Relaxed crystal structures

As2O5 (C2/c), no spin, relaxed in r2SCAN:
{"group": "C2/c", "cell": {"a": 12.117, "b": 5.451, "c": 5.163, "beta": 110.88}, "sites": [["As", "8f", 0.1382, 0.3287, 0.343], ["O", "4e", 0, 0.1767, 0.25], ["O", "8f", 0.1051, 0.5935, 0.4897], ["O", "8f", 0.296, 0.3963, 0.4061]]}
